Relaxed structures from a DFT study of interstitial H near the interface of SiO2 on Si(111)

They can include metastable forms and reference structures, such as a clean host or a free molecule. Learned potentials proposed many of the starting structures, and made any amorphous part.

A periodic cell (H7O85Si182, net moment 1 μB), relaxed in r2SCAN:
274
Lattice="11.5491 0 0 0 13.3358 0 -0.2515 0.7446 30.4363" pbc="T T T"
Si 5.407 10.499 0.333
Si 7.657 0.202 0.629
Si 9.579 3.6 0.554
Si 11.463 0.257 0.69
Si 1.977 3.439 0.734
Si 0.06 6.912 0.732
Si 3.786 6.905 0.731
Si 1.891 10.243 0.72
Si 9.619 10.23 0.731
Si 3.814 0.382 0.765
Si 5.701 3.58 0.815
Si 7.643 6.815 0.898
Si 7.68 2.453 1.391
Si 11.489 2.481 1.439
Si 1.887 12.497 1.412
Si 1.917 5.706 1.484
Si 9.656 5.777 1.474
Si -0.01 9.128 1.523
Si 3.84 9.141 1.459
Si 5.725 12.513 1.463
Si 9.568 12.454 1.487
Si 5.679 5.786 1.601
Si 7.79 9.041 1.593
Si 3.842 2.487 1.744
Si 7.678 2.451 3.783
Si 11.504 2.474 3.818
Si 1.902 5.756 3.848
Si 9.621 5.782 3.839
Si 3.842 9.142 3.82
Si 1.882 12.479 3.793
Si 5.731 12.454 3.826
Si 9.58 12.462 3.841
Si 5.712 5.796 3.929
Si -0.027 9.124 3.868
Si 7.699 9.11 3.908
Si 3.824 2.465 4.034
Si 9.586 1.352 4.615
Si 7.674 4.675 4.603
Si 1.914 8.004 4.597
Si 7.659 11.349 4.632
Si -0.034 11.359 4.616
Si 3.795 11.362 4.615
Si 1.857 1.34 4.654
Si 5.776 1.33 4.652
Si -0.029 4.674 4.652
Si 3.804 4.695 4.733
Si 5.744 8.03 4.659
Si 9.617 7.994 4.674
Si 1.863 1.34 7.013
Si 5.758 1.338 7.004
Si 9.582 1.353 6.978
Si -0.031 4.684 7.002
Si 7.671 4.687 6.964
Si 1.901 8.011 6.961
Si 5.739 8.03 7.009
Si 9.604 8.005 7.026
Si -0.042 11.357 6.974
Si 3.804 11.358 6.982
Si 7.662 11.352 6.989
Si 3.807 4.693 7.059
Si -0.064 0.23 7.793
Si 3.809 0.243 7.781
Si 7.67 0.229 7.787
Si 1.876 3.566 7.796
Si 5.753 3.572 7.763
Si 9.582 3.576 7.761
Si -0.013 6.906 7.787
Si 3.812 6.921 7.797
Si 7.658 6.905 7.784
Si 1.873 10.232 7.752
Si 9.588 10.242 7.779
Si 5.73 10.255 7.781
Si 3.803 0.249 10.149
Si 1.876 3.577 10.143
Si 5.756 3.579 10.111
Si 9.578 3.584 10.109
Si -0.021 6.914 10.141
Si 3.806 6.916 10.141
Si 7.648 6.915 10.148
Si 1.859 10.228 10.109
Si 5.727 10.256 10.138
Si 9.582 10.251 10.144
Si 7.655 13.568 10.136
Si -0.073 13.567 10.151
Si -0.065 2.467 10.897
Si 3.823 2.497 10.894
Si 7.67 2.454 10.899
Si 1.893 5.797 10.939
Si 5.717 5.788 10.925
Si 9.589 5.811 10.889
Si 3.79 9.142 10.894
Si 7.655 9.148 10.925
Si 1.863 12.445 10.887
Si 5.727 12.471 10.942
Si -0.059 9.126 10.955
Si 9.55 12.463 10.971
Si -0.063 2.474 13.239
Si 3.832 2.532 13.242
Si 7.679 2.454 13.246
Si 9.594 5.818 13.233
Si 3.778 9.143 13.234
Si 1.849 12.434 13.233
Si 1.896 5.805 13.297
Si 5.702 5.783 13.286
Si -0.081 9.121 13.332
Si 7.653 9.157 13.288
Si 5.717 12.477 13.307
Si 9.519 12.476 13.344
Si 1.903 1.359 13.855
Si 5.728 1.394 14.025
Si -0.046 4.694 14.026
Si 7.677 4.686 13.952
Si 5.709 8.033 13.966
Si 3.778 11.347 14.04
Si 9.589 1.377 14.122
Si 1.881 8.027 14.075
Si 9.524 7.997 14.13
Si -0.102 11.363 14.07
Si 3.783 4.715 14.201
Si 7.598 11.348 14.194
Si 1.938 1.343 16.14
Si 7.691 4.654 16.268
Si 5.693 8.037 16.285
Si 5.716 1.412 16.365
Si -0.029 4.716 16.369
Si 1.884 8.038 16.432
Si 3.736 11.338 16.389
Si 11.38 11.362 16.424
Si 9.614 1.406 16.511
Si 9.474 7.935 16.522
Si 3.77 4.729 16.648
Si 7.542 11.337 16.615
Si 3.807 13.578 17.044
Si 1.798 3.46 17.149
Si 1.76 10.277 17.126
Si 0.073 13.619 17.073
Si 5.795 3.635 17.175
Si 9.614 3.674 17.247
Si 7.444 6.784 17.182
Si -0.043 6.926 17.179
Si 7.612 13.654 17.168
Si 3.851 7.046 17.329
Si 5.553 10.153 17.293
Si 9.486 10.16 17.27
H 3.775 13.606 18.524
O 0.547 0.456 18.656
O 1.451 3.03 18.722
O 6.903 6.461 18.735
O 7.429 0.582 18.789
O 6.127 3.867 18.786
O 1.623 10.332 18.76
O 9.726 3.902 18.888
O 4.132 7.434 18.935
O 5.231 9.849 18.907
O 9.541 9.934 18.914
Si 1.181 1.658 19.542
Si 0.142 6.825 19.51
Si 6.546 5.164 19.675
H 1.176 5.843 19.911
Si 4.521 8.727 19.873
O 10.22 6.286 20.037
O 7.936 11.682 20
O 0.572 8.291 20.116
Si 8.02 13.287 20.137
O 2.57 1.184 20.216
Si 9.509 4.824 20.216
Si 1.588 9.564 20.176
Si 8.864 10.393 20.304
O 9.541 13.769 20.347
O 7.917 4.888 20.485
O 3.119 9.19 20.536
O 0.129 1.899 20.737
O 5.296 5.365 20.7
O 7.964 9.242 20.982
O 5.512 8.501 21.158
O 1.083 10.626 21.277
Si 10.631 0.888 21.444
O 10.002 10.777 21.352
O 7.189 13.787 21.394
O 10.148 4.173 21.529
O 4.772 1.446 21.554
Si 3.171 1.544 21.662
Si 6.723 9.183 22.02
Si 11.365 11.286 22.011
O -0.161 12.9 21.966
O 2.729 3.045 22.105
Si 5.185 5.53 22.31
Si 6.041 0.914 22.388
O 9.993 1.784 22.643
O 1.405 6.93 22.608
O 6.364 10.672 22.554
O 6.643 6.112 22.676
O 3.943 6.476 22.785
O 2.581 13.849 22.771
Si 10.425 3.343 22.872
H 0.622 7.34 22.981
O 5.107 4.141 23.139
O 0.419 3.409 23.246
O 6.644 2.057 23.343
O 5.585 13.022 23.306
O 7.145 8.437 23.416
Si 1.988 3.434 23.502
O 11.344 10.786 23.536
Si 2.548 6.401 23.63
Si 6.019 11.578 23.845
Si 7.053 6.929 23.992
O 9.683 4.014 24.125
O 2.401 4.862 24.067
Si 6.014 3.283 24.164
Si 2.236 0.754 24.343
O 2.377 2.336 24.625
O 8.447 6.352 24.614
O 2.185 10.939 24.648
O 4.741 11.005 24.642
O 0.715 13.674 24.654
O 7.222 4.093 24.844
Si 0.631 10.591 24.89
O 7.239 11.725 24.91
H 9.828 13.114 24.858
O 5.829 6.702 25.046
Si 8.655 4.79 25.069
O 2.374 7.183 25.051
O 3.292 13.245 25.221
O 0.568 9.046 25.304
O 5.072 2.779 25.375
Si 3.442 11.641 25.357
Si 11.083 13.096 25.605
O -0.003 11.579 26.003
Si 1.445 7.966 26.119
Si 7.402 12.028 26.496
O 9.132 4.7 26.615
Si 5.726 6.315 26.619
O 7.43 13.614 26.798
Si 5.055 3.258 26.921
O 3.528 11.349 26.935
O 10.919 13.974 26.94
O 5.672 4.751 26.981
O 0.297 7.167 26.965
O 8.805 11.368 26.979
O 7.083 6.933 27.195
O 4.407 6.963 27.238
O 2.417 8.621 27.237
O 6.16 11.415 27.321
O 3.578 3.282 27.543
O 5.913 2.219 27.803
O 8.487 2.447 27.754
O 10.949 3.153 27.803
O 10.558 9.413 27.775
Si 7.292 1.405 27.949
O 1.55 1.719 27.947
Si 9.441 3.731 27.879
Si 4.736 10.992 27.935
Si -0.052 1.645 28.045
Si 10.888 7.84 28.096
Si 3.731 8.156 28.062
Si 9.22 10.284 28.102
O 9.467 7.078 28.2
O 7.987 9.233 28.176
O 4.757 9.392 28.185
Si 7.951 7.627 28.325
Si 2.677 2.608 28.688
O 9.238 4.431 29.331
O 4.442 11.735 29.341
O 7.368 0.748 29.423
O 11.046 1.068 29.486
O 3.38 7.609 29.529
O 0.051 7.706 29.535
O 9.385 11.037 29.518
O 3.539 1.581 29.606
O 1.985 3.795 29.572
O 7.239 7.289 29.718
H 1.593 10.925 29.667
H 5.287 4.364 29.77
H 6.376 10.554 30.243

A periodic cell (H7O85Si182, charge +1), relaxed in r2SCAN:
274
Lattice="11.5491 0 0 0 13.3358 0 -0.2515 0.7446 30.4363" pbc="T T T"
Si 9.558 3.595 0.537
Si 7.631 0.211 0.612
Si 5.263 10.553 0.594
Si 11.449 0.285 0.666
Si 1.95 3.459 0.719
Si 0.043 6.898 0.712
Si 3.756 6.897 0.702
H 6.661 9.692 0.692
Si 1.839 10.281 0.699
Si 9.681 10.29 0.654
Si 3.759 0.429 0.765
Si 5.673 3.585 0.792
Si 7.649 6.738 0.835
Si 7.652 2.463 1.381
Si 11.469 2.498 1.433
Si 1.852 12.524 1.423
Si 1.895 5.713 1.487
Si 9.658 5.76 1.489
Si 7.893 8.989 1.461
Si 3.698 9.108 1.513
Si 11.522 9.12 1.504
Si 9.55 12.486 1.47
Si 5.676 12.62 1.523
Si 5.655 5.795 1.574
Si 3.809 2.525 1.748
Si 7.653 2.465 3.775
Si 11.479 2.49 3.812
Si 9.598 5.788 3.844
Si 7.637 9.149 3.818
Si 1.852 12.5 3.801
Si 9.562 12.483 3.826
Si 1.878 5.769 3.85
Si 5.691 5.806 3.906
Si 11.493 9.142 3.852
Si 3.784 9.155 3.862
Si 5.693 12.497 3.873
Si 3.796 2.485 4.038
Si 9.562 1.37 4.61
Si 7.648 4.687 4.598
Si 1.863 8.008 4.617
Si 5.71 8.04 4.63
Si 9.567 8.021 4.618
Si 3.759 11.384 4.633
Si 7.635 11.375 4.606
Si 11.486 11.374 4.611
Si 1.829 1.361 4.658
Si 5.749 1.37 4.676
Si 3.782 4.714 4.731
Si 11.5 4.686 4.656
Si 1.84 1.356 7.017
Si 5.735 1.361 7.02
Si 9.56 1.366 6.974
Si -0.054 4.696 7.003
Si 7.648 4.7 6.961
Si 1.867 8.025 6.972
Si 5.72 8.049 6.99
Si 9.559 8.033 6.987
Si 3.776 11.375 6.995
Si 7.638 11.361 6.972
Si 11.482 11.372 6.971
Si 3.789 4.71 7.057
Si 7.65 0.24 7.778
Si 11.463 0.244 7.792
Si 3.785 0.261 7.788
Si 1.857 3.583 7.797
Si 5.733 3.593 7.771
Si 9.559 3.589 7.758
Si -0.057 6.925 7.768
Si 3.791 6.939 7.785
Si 7.632 6.921 7.774
Si 1.845 10.247 7.755
Si 5.709 10.269 7.773
Si 9.562 10.258 7.771
Si 1.861 3.589 10.143
Si 5.741 3.593 10.116
Si 9.561 3.596 10.107
Si -0.049 6.931 10.127
Si 3.792 6.931 10.132
Si 7.632 6.929 10.141
Si 1.84 10.241 10.111
Si 5.713 10.267 10.133
Si 9.564 10.263 10.139
Si 7.641 13.574 10.13
Si 3.787 0.261 10.156
Si 11.46 13.578 10.151
Si -0.081 2.479 10.895
Si 3.808 2.51 10.897
Si 7.655 2.462 10.894
Si 1.873 5.813 10.922
Si 5.701 5.803 10.921
Si 9.571 5.823 10.886
Si 3.775 9.155 10.887
Si 7.64 9.16 10.923
Si 1.846 12.457 10.89
Si 5.714 12.48 10.94
Si -0.079 9.138 10.951
Si 9.535 12.474 10.97
Si -0.075 2.482 13.238
Si 3.823 2.539 13.244
Si 7.67 2.459 13.242
Si 9.588 5.828 13.232
Si 3.769 9.153 13.228
Si 1.838 12.442 13.236
Si 1.885 5.814 13.284
Si 5.695 5.794 13.281
Si -0.092 9.13 13.329
Si 7.645 9.167 13.286
Si 5.712 12.483 13.307
Si 9.51 12.483 13.345
Si 1.893 1.368 13.852
Si 7.671 4.693 13.941
Si 5.722 1.399 14.025
Si -0.051 4.701 14.026
Si 5.7 8.043 13.958
Si 3.772 11.356 14.036
Si 9.578 1.384 14.125
Si 1.872 8.034 14.063
Si 9.516 8.008 14.13
Si -0.112 11.37 14.074
Si 3.775 4.725 14.192
Si 7.593 11.354 14.199
Si 1.932 1.346 16.136
Si 7.697 4.658 16.255
Si 5.693 8.043 16.274
Si 5.716 1.412 16.367
Si -0.022 4.718 16.372
Si 1.883 8.04 16.419
Si 3.739 11.343 16.385
Si 11.379 11.364 16.431
Si 9.607 1.408 16.517
Si 9.477 7.943 16.523
Si 3.773 4.732 16.638
Si 7.548 11.336 16.624
Si 3.802 13.584 17.04
Si 1.765 10.277 17.115
Si 0.069 13.623 17.073
Si 1.808 3.459 17.151
Si 5.802 3.639 17.159
Si 9.619 3.678 17.245
Si 7.449 6.79 17.162
Si -0.041 6.93 17.174
Si 7.608 13.652 17.181
Si 3.852 7.049 17.316
Si 5.556 10.155 17.289
Si 9.493 10.161 17.295
H 3.762 13.617 18.52
O 0.541 0.46 18.655
O 1.494 3.016 18.727
O 6.916 6.469 18.715
O 1.642 10.319 18.748
O 7.419 0.562 18.804
O 6.149 3.868 18.766
O 9.736 3.907 18.885
O 4.132 7.436 18.92
O 5.238 9.848 18.902
O 9.561 9.931 18.94
Si 1.189 1.65 19.547
Si 0.158 6.827 19.505
Si 6.564 5.169 19.651
H 1.196 5.841 19.886
Si 4.53 8.722 19.864
O 10.24 6.286 20.041
O 7.969 11.674 20.027
O 0.59 8.289 20.119
O 2.551 1.134 20.245
Si 9.521 4.828 20.215
Si 1.606 9.562 20.168
Si 8.027 13.28 20.152
Si 8.893 10.385 20.338
O 9.54 13.79 20.351
O 7.928 4.899 20.472
O 3.134 9.186 20.537
O 0.128 1.919 20.73
O 5.305 5.375 20.661
O 7.981 9.242 21.019
O 5.528 8.482 21.141
O 1.107 10.638 21.258
Si 10.639 0.902 21.441
O 10.03 10.757 21.399
O 7.201 13.759 21.421
O 4.777 1.408 21.537
O 10.148 4.176 21.534
Si 3.178 1.497 21.678
O -0.143 12.912 21.946
Si 6.717 9.168 22.026
Si -0.144 11.299 22.014
O 2.735 2.994 22.126
Si 5.191 5.523 22.268
Si 6.032 0.881 22.392
O 1.39 6.831 22.581
O 6.321 10.647 22.565
O 10.016 1.788 22.655
O 6.644 6.106 22.656
O 3.944 6.458 22.746
O 2.635 13.801 22.813
Si 10.442 3.35 22.875
H 0.59 7.214 22.947
O 5.12 4.119 23.072
O 0.436 3.432 23.253
O 5.562 12.995 23.314
O 6.616 2.017 23.368
O 7.117 8.426 23.433
Si 2.003 3.409 23.519
Si 2.559 6.359 23.601
O -0.091 10.836 23.551
Si 6.026 11.564 23.856
Si 7.036 6.909 23.984
Si 6 3.283 24.131
O 9.704 4.019 24.135
O 2.455 4.829 24.081
Si 2.262 0.723 24.374
O 2.367 2.308 24.649
O 8.429 6.343 24.618
O 4.795 11.016 24.746
O 0.74 13.625 24.652
O 7.223 4.075 24.799
O 2.255 10.884 24.828
Si 0.676 10.586 24.933
O 7.299 11.726 24.862
H 9.846 13.088 24.862
O 5.804 6.642 25.03
O 2.391 7.181 25.001
Si 8.645 4.777 25.052
O 0.559 9.029 25.299
O 3.298 13.237 25.304
O 5.039 2.852 25.359
Si 3.504 11.644 25.483
Si 11.102 13.075 25.606
O 0.013 11.566 26.038
Si 1.474 7.955 26.078
Si 7.498 11.98 26.447
O 9.079 4.672 26.612
Si 5.741 6.299 26.612
O 7.49 13.554 26.811
Si 5.093 3.277 26.914
O 8.896 11.298 26.907
O 10.939 13.984 26.925
O 5.79 4.74 27.023
O 0.361 7.133 26.953
O 7.046 7.067 27.141
O 3.676 11.399 27.078
O 4.383 6.86 27.249
O 2.466 8.624 27.18
O 6.312 11.289 27.29
O 3.632 3.338 27.577
O 5.923 2.165 27.736
O 8.499 2.409 27.8
O 10.941 3.17 27.788
O 10.627 9.379 27.772
Si 7.3 1.363 27.934
O 1.566 1.774 27.903
Si 9.423 3.72 27.872
Si -0.035 1.67 28.014
Si 3.745 8.107 28.022
Si 4.922 10.882 27.954
O 9.482 7.053 28.083
Si 10.919 7.793 28.054
O 4.847 9.282 28.141
Si 9.31 10.277 28.083
Si 7.985 7.626 28.288
O 8.076 9.241 28.307
Si 2.686 2.646 28.67
O 9.226 4.438 29.32
O 4.847 11.541 29.437
O 7.317 14.051 29.42
O 11.085 1.087 29.464
O 0.024 7.634 29.52
O 3.341 7.638 29.507
O 9.508 11.12 29.451
O 3.514 1.592 29.601
O 1.979 3.819 29.564
H 1.605 10.956 29.645
H 5.254 4.361 29.749
O 7.293 7.177 29.666

A periodic cell (H7O85Si182, charge -1), relaxed in r2SCAN:
274
Lattice="11.5491 0 0 0 13.3358 0 -0.2515 0.7446 30.4363" pbc="T T T"
Si 5.655 10.351 0.356
Si 7.657 0.196 0.634
Si 9.571 3.623 0.566
Si 11.443 0.231 0.701
Si 1.981 3.418 0.723
Si 0.058 6.915 0.744
Si 3.787 6.919 0.737
Si 1.885 10.217 0.713
Si 3.837 0.338 0.751
Si 5.707 3.585 0.815
Si 9.505 10.148 0.774
Si 7.636 6.946 0.935
Si 7.683 2.449 1.389
Si 11.482 2.472 1.425
Si 3.871 9.161 1.423
Si 5.739 12.447 1.417
Si 1.887 12.478 1.393
Si 1.921 5.694 1.461
Si 9.626 5.814 1.461
Si 11.505 9.135 1.517
Si 9.555 12.408 1.473
Si 5.7 5.802 1.577
Si 7.509 9.197 1.616
Si 3.852 2.459 1.721
Si 7.682 2.446 3.778
Si 11.509 2.462 3.807
Si 1.909 5.745 3.829
Si 9.626 5.779 3.828
Si 3.861 9.129 3.79
Si 5.748 12.433 3.791
Si 9.575 12.44 3.831
Si 1.888 12.462 3.777
Si 5.719 5.796 3.91
Si -0.022 9.111 3.861
Si 7.711 9.093 3.92
Si 3.832 2.451 4.015
Si 1.864 1.326 4.636
Si 5.781 1.308 4.633
Si 9.59 1.335 4.599
Si -0.024 4.666 4.634
Si 7.678 4.672 4.592
Si 1.928 7.998 4.575
Si -0.031 11.348 4.605
Si 3.81 11.347 4.594
Si 7.66 11.329 4.641
Si 3.813 4.684 4.712
Si 5.753 8.024 4.666
Si 9.623 7.986 4.676
Si 1.906 8.003 6.944
Si 1.869 1.332 6.998
Si 5.763 1.33 6.987
Si 9.587 1.345 6.965
Si -0.027 4.678 6.987
Si 3.812 4.686 7.042
Si 7.675 4.682 6.954
Si 5.736 8.019 7.01
Si 9.611 7.996 7.023
Si -0.038 11.349 6.964
Si 3.81 11.35 6.965
Si 7.665 11.351 6.992
Si 9.587 3.57 7.749
Si 1.88 10.225 7.739
Si -0.059 0.223 7.783
Si 3.814 0.235 7.769
Si 7.674 0.227 7.784
Si 1.881 3.559 7.783
Si 5.757 3.564 7.751
Si -0.007 6.9 7.781
Si 3.812 6.911 7.793
Si 7.661 6.9 7.781
Si 5.733 10.248 7.776
Si 9.592 10.236 7.774
Si 1.881 3.573 10.132
Si 5.76 3.574 10.101
Si 9.583 3.581 10.1
Si -0.014 6.908 10.136
Si 3.808 6.909 10.136
Si 7.653 6.91 10.144
Si 1.865 10.223 10.099
Si 9.588 10.247 10.139
Si 5.731 10.252 10.133
Si -0.067 13.563 10.142
Si 3.808 13.58 10.139
Si 7.66 13.568 10.133
Si -0.06 2.463 10.891
Si 3.828 2.493 10.887
Si 7.675 2.454 10.897
Si 1.898 5.79 10.938
Si 5.721 5.784 10.92
Si 9.595 5.807 10.886
Si 3.794 9.136 10.89
Si 7.66 9.144 10.922
Si 1.868 12.44 10.881
Si 5.732 12.468 10.938
Si -0.053 9.122 10.95
Si 9.555 12.46 10.966
Si -0.058 2.473 13.233
Si 3.837 2.53 13.236
Si 7.684 2.454 13.245
Si 9.6 5.816 13.232
Si 3.784 9.141 13.231
Si 1.854 12.432 13.227
Si 1.901 5.801 13.296
Si 5.707 5.782 13.282
Si -0.074 9.119 13.33
Si 7.658 9.156 13.285
Si 5.723 12.477 13.304
Si 9.524 12.475 13.339
Si 1.908 1.357 13.852
Si 5.733 1.395 14.025
Si -0.04 4.692 14.028
Si 7.681 4.686 13.956
Si 5.715 8.031 13.966
Si 3.784 11.347 14.037
Si 9.595 1.376 14.12
Si 1.887 8.024 14.074
Si 9.529 7.996 14.13
Si -0.097 11.362 14.069
Si 3.789 4.713 14.2
Si 7.604 11.347 14.193
Si 1.943 1.345 16.138
Si 7.694 4.657 16.273
Si 5.699 8.039 16.287
Si 5.721 1.417 16.367
Si -0.021 4.716 16.372
Si 1.892 8.039 16.432
Si 3.744 11.34 16.386
Si 11.385 11.363 16.425
Si 9.622 1.408 16.512
Si 9.48 7.936 16.523
Si 3.777 4.732 16.649
Si 7.549 11.339 16.616
Si 3.813 13.58 17.044
Si 1.767 10.279 17.122
Si 0.081 13.62 17.077
Si 1.808 3.459 17.152
Si 5.799 3.641 17.185
Si 9.619 3.678 17.247
Si 7.449 6.787 17.19
Si -0.035 6.928 17.18
Si 7.618 13.658 17.167
Si 3.859 7.051 17.336
Si 5.56 10.155 17.294
Si 9.492 10.16 17.278
H 3.776 13.609 18.525
O 0.559 0.455 18.66
O 1.475 3.025 18.727
O 6.906 6.468 18.745
O 7.432 0.591 18.788
O 6.121 3.879 18.799
O 1.631 10.334 18.756
O 9.725 3.911 18.888
O 4.143 7.44 18.944
O 5.238 9.855 18.91
O 9.543 9.927 18.923
Si 1.194 1.655 19.55
Si 0.145 6.834 19.511
Si 6.547 5.174 19.69
H 1.175 5.85 19.921
Si 4.529 8.736 19.881
O 10.219 6.297 20.035
O 7.952 11.692 19.99
O 0.577 8.3 20.117
Si 8.022 13.296 20.137
O 2.573 1.175 20.239
Si 9.512 4.834 20.216
Si 1.594 9.573 20.174
Si 8.871 10.402 20.311
O 9.538 13.788 20.352
O 7.921 4.897 20.493
O 3.123 9.197 20.536
O 0.132 1.909 20.734
O 5.308 5.376 20.727
O 7.959 9.27 21.003
O 5.515 8.522 21.171
O 1.089 10.641 21.267
Si 10.634 0.902 21.446
O 10.013 10.787 21.355
O 7.177 13.774 21.39
O 10.159 4.18 21.521
O 4.77 1.444 21.583
Si 3.169 1.539 21.689
Si 6.718 9.21 22.044
Si -0.172 11.299 22.015
O -0.157 12.913 21.963
O 2.725 3.043 22.12
Si 5.192 5.541 22.339
Si 6.054 0.926 22.403
O 9.997 1.797 22.643
O 1.406 6.938 22.62
O 6.345 10.692 22.587
O 6.644 6.13 22.712
O 3.947 6.487 22.806
O 2.573 13.85 22.798
Si 10.42 3.359 22.873
H 0.639 7.374 22.999
O 5.112 4.154 23.17
O 6.688 2.096 23.306
O 0.413 3.434 23.251
O 7.154 8.458 23.428
O 5.613 13.054 23.352
Si 1.981 3.441 23.515
O -0.176 10.799 23.536
Si 2.547 6.41 23.647
Si 6.017 11.597 23.89
Si 7.059 6.957 24.023
O 9.66 4.034 24.108
O 2.403 4.868 24.072
Si 6.034 3.281 24.174
Si 2.221 0.759 24.372
O 2.355 2.345 24.641
O 8.451 6.37 24.636
O 2.189 10.956 24.708
O 4.731 11.041 24.681
O 0.699 13.678 24.673
H 9.813 13.109 24.838
O 7.22 4.105 24.878
Si 0.633 10.599 24.91
O 7.242 11.724 24.946
Si 8.658 4.806 25.086
O 5.849 6.759 25.091
O 2.362 7.185 25.065
O 5.092 2.697 25.348
O 0.563 9.049 25.298
O 3.279 13.269 25.257
Si 3.441 11.666 25.426
Si 11.053 13.096 25.61
O -0.034 11.58 26.007
Si 1.434 7.975 26.134
Si 7.388 12.065 26.533
O 9.18 4.717 26.611
Si 5.691 6.287 26.64
O 7.427 13.662 26.782
Si 4.999 3.2 26.888
O 5.537 4.716 26.901
O 10.863 13.978 26.936
O 0.283 7.179 26.974
O 3.524 11.4 27.002
O 8.802 11.438 27.03
O 4.388 6.969 27.248
O 2.408 8.639 27.239
O 7.07 6.737 27.306
O 6.129 11.494 27.349
O 3.513 3.185 27.483
O 8.444 2.505 27.732
O 5.88 2.221 27.811
O 10.933 3.136 27.833
O 10.544 9.423 27.77
Si 9.438 3.749 27.891
O 7.958 9.184 27.883
Si 7.278 1.434 27.951
O 1.505 1.656 27.978
Si 4.732 11.026 28.017
Si -0.096 1.617 28.068
Si 10.877 7.856 28.112
Si 3.732 8.184 28.061
O 4.773 9.403 28.124
Si 9.167 10.253 28.069
O 9.461 7.085 28.229
Si 7.935 7.625 28.301
Si 2.65 2.552 28.683
O 9.233 4.451 29.338
O 7.389 0.781 29.419
O 10.985 1.03 29.495
O 3.382 7.645 29.53
O 0.051 7.726 29.542
O 4.42 11.67 29.453
O 3.538 1.546 29.591
O 1.988 3.763 29.558
O 9.242 10.862 29.553
O 7.256 7.501 29.736
H 1.56 10.911 29.66
H 5.303 4.353 29.766
H 6.451 10.651 29.804
